Relaxed structures: P41212 TeO2(100) on I-42m Zr3GeO8(001)

2 cells of TeO2(100) on 3 of Zr3GeO8(001), with [010] along [100]; the film is strained by +4.9% and −1.1% in the plane and −3.2% along its normal. The learned potential PET-MAD placed the film on the substrate, for up to three pairs of terminations. DFT then relaxed up to 6 Å on each side of the interface, with the rest of the substrate held and the rest of the film rigid, and the same atoms of each slab alone.

The strained slab of P41212 TeO2(100) alone (64 O and 32 Te atoms), relaxed in r2SCAN+rVV10:
96
Lattice="5.0088 0 0 0 15.0265 0 0 0 32" pbc="T T F"
Te 2.451 6.003 6.95
Te 2.452 13.515 6.949
O 3.879 7.156 7.215
O 3.88 14.667 7.213
O 3.041 4.431 7.717
O 3.041 11.942 7.716
O 0.528 1.798 7.87
O 0.528 9.313 7.87
O 1.278 6.463 8.389
O 1.279 13.975 8.388
Te 0.008 0.41 8.906
Te 0.007 7.925 8.907
Te 4.73 3.91 9.096
Te 4.73 11.424 9.096
O 3.636 2.536 9.774
O 3.636 10.05 9.774
O 1.644 0.729 10.199
O 4.139 5.341 10.21
O 1.645 8.243 10.199
O 4.14 12.854 10.211
O 1.131 3.559 10.591
O 1.131 11.073 10.591
Te 2.19 2.152 11.3
Te 2.19 9.666 11.3
Te 2.511 5.899 11.421
Te 2.511 13.412 11.421
O 3.578 7.327 12.05
O 3.579 14.84 12.05
O 0.482 1.738 12.47
O 0.482 9.251 12.47
O 2.985 4.497 12.604
O 2.985 12.011 12.604
O 1.034 6.353 12.952
O 1.034 13.867 12.952
Te 5 0.286 13.59
Te 5 7.8 13.59
Te 4.691 4.047 13.787
Te 4.691 11.56 13.787
O 3.637 2.606 14.428
O 3.637 10.119 14.428
O 1.692 0.732 14.774
O 1.692 8.245 14.774
O 4.194 5.491 14.916
O 4.194 13.005 14.916
O 1.133 3.623 15.276
O 1.133 11.136 15.276
Te 2.18 2.175 15.907
Te 2.18 9.688 15.907
Te 2.492 5.935 16.091
Te 2.492 13.449 16.091
O 3.526 7.388 16.734
O 3.526 14.901 16.734
O 0.482 1.738 17.095
O 0.482 9.251 17.095
O 2.985 4.497 17.229
O 2.985 12.011 17.229
O 1.034 6.353 17.577
O 1.034 13.867 17.577
Te 5 0.286 18.215
Te 5 7.8 18.215
Te 4.691 4.047 18.412
Te 4.691 11.56 18.412
O 3.637 2.606 19.052
O 3.637 10.119 19.052
O 1.692 0.732 19.398
O 1.692 8.245 19.398
O 4.194 5.491 19.541
O 4.194 13.005 19.541
O 1.094 3.574 19.955
O 1.094 11.087 19.955
Te 2.163 2.141 20.591
Te 2.163 9.654 20.591
Te 2.486 5.902 20.713
Te 2.486 13.415 20.713
O 3.529 7.323 21.43
O 3.529 14.836 21.43
O 0.539 1.573 21.794
O 3.035 4.476 21.82
O 0.539 9.086 21.794
O 3.035 11.99 21.82
O 1.014 6.264 22.245
O 1.014 13.777 22.245
Te 4.953 0.15 22.937
Te 4.953 7.663 22.937
Te 4.689 4.172 23.118
Te 4.689 11.685 23.118
O 3.41 2.689 23.609
O 3.41 10.202 23.609
O 4.141 5.555 24.166
O 4.141 13.068 24.166
O 1.645 0.654 24.291
O 1.645 8.167 24.291
O 0.814 3.394 24.807
O 0.814 10.908 24.807
Te 2.252 2.234 25.07
Te 2.252 9.747 25.07

The interface (12 Ge, 160 O, 32 Te and 36 Zr atoms), relaxed in r2SCAN+rVV10:
240
Lattice="5.0088 0 0 0 15.0265 0 0 0 53.76" pbc="T T F"
O 1.163 1.177 6.902
O 3.839 3.853 6.904
O 1.163 6.186 6.902
O 3.839 8.861 6.904
O 1.163 11.195 6.902
O 3.839 13.87 6.904
Zr 2.498 0.009 7.86
Zr 5.004 2.514 7.861
Zr 2.498 5.018 7.86
Zr 5.004 7.523 7.861
Zr 2.498 10.027 7.86
Zr 5.004 12.532 7.861
O 3.505 1.508 8.752
O 1.502 3.511 8.751
O 3.505 6.516 8.752
O 1.502 8.52 8.751
O 3.505 11.525 8.752
O 1.502 13.529 8.751
O 1.074 1.077 9.578
O 3.936 3.934 9.578
O 1.074 6.085 9.578
O 3.936 8.943 9.578
O 1.074 11.094 9.578
O 3.936 13.952 9.578
Ge 0 0 10.489
Zr 2.503 2.506 10.465
Ge 0 5.009 10.489
Zr 2.503 7.514 10.465
Ge 0 10.018 10.489
Zr 2.503 12.523 10.465
O 3.93 1.078 11.401
O 1.079 3.932 11.401
O 3.93 6.087 11.401
O 1.079 8.941 11.401
O 3.93 11.096 11.401
O 1.079 13.95 11.401
O 1.519 1.519 12.144
O 3.49 3.49 12.144
O 1.519 6.528 12.144
O 3.49 8.499 12.144
O 1.519 11.537 12.144
O 3.49 13.508 12.144
Zr 2.504 0 13.096
Zr 0 2.504 13.096
Zr 2.504 5.009 13.096
Zr 0 7.513 13.096
Zr 2.504 10.018 13.096
Zr 0 12.522 13.096
O 4.023 0.986 14.048
O 0.986 4.023 14.048
O 4.023 5.994 14.048
O 0.986 9.032 14.048
O 4.023 11.003 14.048
O 0.986 14.041 14.048
O 1.435 1.435 14.773
O 3.573 3.573 14.773
O 1.435 6.444 14.773
O 3.573 8.582 14.773
O 1.435 11.453 14.773
O 3.573 13.591 14.773
Zr 0 0 15.71
Ge 2.504 2.504 15.71
Zr 0 5.009 15.71
Ge 2.504 7.513 15.71
Zr 0 10.018 15.71
Ge 2.504 12.522 15.71
O 3.573 1.435 16.647
O 1.435 3.573 16.647
O 3.573 6.444 16.647
O 1.435 8.582 16.647
O 3.573 11.453 16.647
O 1.435 13.591 16.647
O 0.986 0.986 17.372
O 4.023 4.023 17.372
O 0.986 5.994 17.372
O 4.023 9.032 17.372
O 0.986 11.003 17.372
O 4.023 14.041 17.372
Zr 2.504 0 18.323
Zr 0 2.504 18.323
Zr 2.504 5.009 18.323
Zr 0 7.513 18.323
Zr 2.504 10.018 18.323
Zr 0 12.522 18.323
O 3.49 1.519 19.275
O 1.519 3.49 19.275
O 3.49 6.528 19.275
O 1.519 8.499 19.275
O 3.49 11.537 19.275
O 1.519 13.508 19.275
O 1.069 1.069 20
O 3.94 3.94 20
O 1.069 6.078 20
O 3.94 8.949 20
O 1.069 11.087 20
O 3.94 13.957 20
Ge 0 0 20.937
Zr 2.504 2.504 20.937
Ge 0 5.009 20.937
Zr 2.504 7.513 20.937
Ge 0 10.018 20.937
Zr 2.504 12.522 20.937
O 3.901 1.049 21.835
O 1.098 8.962 21.843
O 1.079 13.959 21.849
O 1.057 3.942 21.87
O 3.956 6.086 21.869
O 3.941 11.078 21.877
O 1.498 1.539 22.604
O 3.481 3.499 22.633
O 1.554 6.557 22.636
O 3.516 8.499 22.572
O 1.509 11.549 22.66
O 3.472 13.492 22.654
Zr 2.48 0.019 23.535
Zr 2.485 9.96 23.505
Zr 0.04 2.593 23.562
Zr 2.569 5.047 23.595
Zr 0.017 7.522 23.551
Zr 4.987 12.496 23.595
O 3.989 1.069 24.412
O 0.874 9.166 24.427
O 0.876 14.115 24.431
O 1.03 4.086 24.5
O 4.089 6.034 24.491
O 3.836 11.072 24.53
O 3.519 8.598 25.215
O 1.401 1.48 25.287
O 3.61 3.722 25.341
O 1.456 6.495 25.317
O 3.437 13.75 25.395
O 1.128 11.633 25.488
Zr 4.916 0.113 26.071
Zr 4.801 10.028 26.12
Ge 2.457 2.657 26.156
Zr 0.124 5.155 26.284
Ge 2.555 7.513 26.296
Ge 2.278 12.732 26.315
O 1.4 8.71 26.938
O 3.635 1.54 26.971
O 1.308 3.61 27.063
O 3.666 6.42 27.067
O 3.33 11.562 27.13
O 1.224 13.926 27.076
O 3.949 9.261 27.893
O 1.006 5.99 28.208
Te 2.341 10.083 28.541
Te 2.303 0.964 28.816
O 3.673 14.772 29.12
O 2.95 2.551 29.622
Te 0.49 7.141 29.565
O 1.977 8.343 29.609
O 0.458 12.788 29.864
O 3.087 10.867 30.056
O 1.097 0.676 30.307
Te 4.524 3.192 30.757
Te 4.985 14.211 30.944
Te 4.875 10.902 31.006
O 1.152 6.246 31.161
O 3.468 4.638 31.321
O 4.157 1.849 31.999
O 3.978 12.271 31.997
O 1.737 13.959 31.997
O 4.262 9.425 32.109
O 0.98 3.687 32.324
O 1.356 11.18 32.479
Te 1.945 5.234 32.648
Te 2.475 1.426 33.228
Te 2.602 8.934 33.162
Te 2.294 12.631 33.245
O 3.572 0.011 33.851
O 3.566 7.473 33.853
O 0.5 5.602 34.225
O 0.5 13.116 34.225
O 3.003 2.843 34.359
O 3.003 10.356 34.359
O 1.052 0.987 34.707
O 1.052 8.5 34.707
Te 0.009 7.054 35.345
Te 0.009 14.567 35.345
Te 4.709 3.293 35.542
Te 4.709 10.806 35.542
O 3.655 4.734 36.183
O 3.655 12.248 36.183
O 1.71 6.608 36.529
O 1.71 14.122 36.529
O 4.212 1.849 36.671
O 4.212 9.362 36.671
O 1.151 3.717 37.031
O 1.151 11.23 37.031
Te 2.198 5.165 37.662
Te 2.198 12.678 37.662
Te 2.51 1.405 37.846
Te 2.51 8.918 37.846
O 3.543 7.466 38.489
O 3.543 14.979 38.489
O 0.5 5.602 38.85
O 0.5 13.116 38.85
O 3.003 2.843 38.984
O 3.003 10.356 38.984
O 1.052 0.987 39.332
O 1.052 8.5 39.332
Te 0.009 7.054 39.97
Te 0.009 14.567 39.97
Te 4.709 3.293 40.167
Te 4.709 10.806 40.167
O 3.655 4.734 40.808
O 3.655 12.248 40.808
O 1.71 6.608 41.154
O 1.71 14.122 41.154
O 4.212 1.849 41.296
O 4.212 9.362 41.296
O 1.112 3.766 41.71
O 1.112 11.28 41.71
Te 2.181 5.199 42.346
Te 2.181 12.712 42.346
Te 2.504 1.438 42.469
Te 2.504 8.952 42.469
O 3.547 0.017 43.185
O 3.547 7.531 43.185
O 0.557 5.767 43.549
O 0.557 13.28 43.549
O 3.053 2.864 43.575
O 3.053 10.377 43.575
O 1.032 1.076 44
O 1.032 8.589 44
Te 4.971 7.19 44.692
Te 4.971 14.703 44.692
Te 4.707 3.168 44.873
Te 4.707 10.681 44.873
O 3.428 4.651 45.364
O 3.428 12.164 45.364
O 4.159 1.785 45.922
O 4.159 9.298 45.922
O 1.663 6.686 46.046
O 1.663 14.199 46.046
O 0.832 3.946 46.562
O 0.832 11.459 46.562
Te 2.27 5.106 46.825
Te 2.27 12.619 46.825
